Relaxed crystal structures

InSbTe4 (C2/m), relaxed in HSE06+D3:
{"group": "C2/m", "cell": {"a": 12.845, "b": 4.215, "c": 7.275, "beta": 116.7}, "sites": [["In", "2a", 0, 0, 0], ["Sb", "2d", 0, 0.5, 0.5], ["Te", "4i", 0.156, 0, 0.4735], ["Te", "4i", 0.3575, 0, 0.0395]]}

InSbTe4 (P-1), relaxed in HSE06+D3:
{"group": "P-1", "cell": {"a": 4.012, "b": 6.61, "c": 16.193, "alpha": 77.88, "beta": 89.5, "gamma": 72.7}, "sites": [["In", "2i", 0.0948, 0.8114, 0.6832], ["Sb", "2i", 0.693, 0.6114, 0.8895], ["Te", "2i", 0.7434, 0.5053, 0.6976], ["Te", "2i", 0.0213, 0.9612, 0.8328], ["Te", "2i", -0.0776, 0.1575, 0.5461], ["Te", "2i", 0.6374, 0.7368, 0.0506]]}

InSbTe4 (C2/m), relaxed in vdW-DF-cx:
{"group": "C2/m", "cell": {"a": 13.443, "b": 4.338, "c": 7.5, "beta": 123.47}, "sites": [["In", "2a", 0, 0, 0], ["Sb", "2d", 0, 0.5, 0.5], ["Te", "4i", 0.1568, 0, 0.487], ["Te", "4i", 0.3501, 0, 0.0137]]}

InSbTe4 (C2/m), relaxed in vdW-DF-cx:
{"group": "C2/m", "cell": {"a": 12.877, "b": 4.101, "c": 16.31, "beta": 102.36}, "sites": [["In", "4i", 0.0951, 0, 0.1846], ["Sb", "4i", 0.3045, 0, 0.6106], ["Te", "4i", 0.0202, 0, 0.3351], ["Te", "4i", 0.0774, 0, 0.9524], ["Te", "4i", 0.2533, 0, 0.8013], ["Te", "4i", 0.3678, 0, 0.4472]]}

AsTeSe (P21/c), relaxed in HSE06+D3:
{"group": "P2_1/c", "cell": {"a": 7.745, "b": 3.969, "c": 10.529, "beta": 104.16}, "sites": [["As", "4e", 0.3472, 0.6002, 0.1205], ["Se", "4e", 0.6078, 1.0225, 0.1496], ["Te", "4e", 0.0884, 0.0538, 0.128]]}
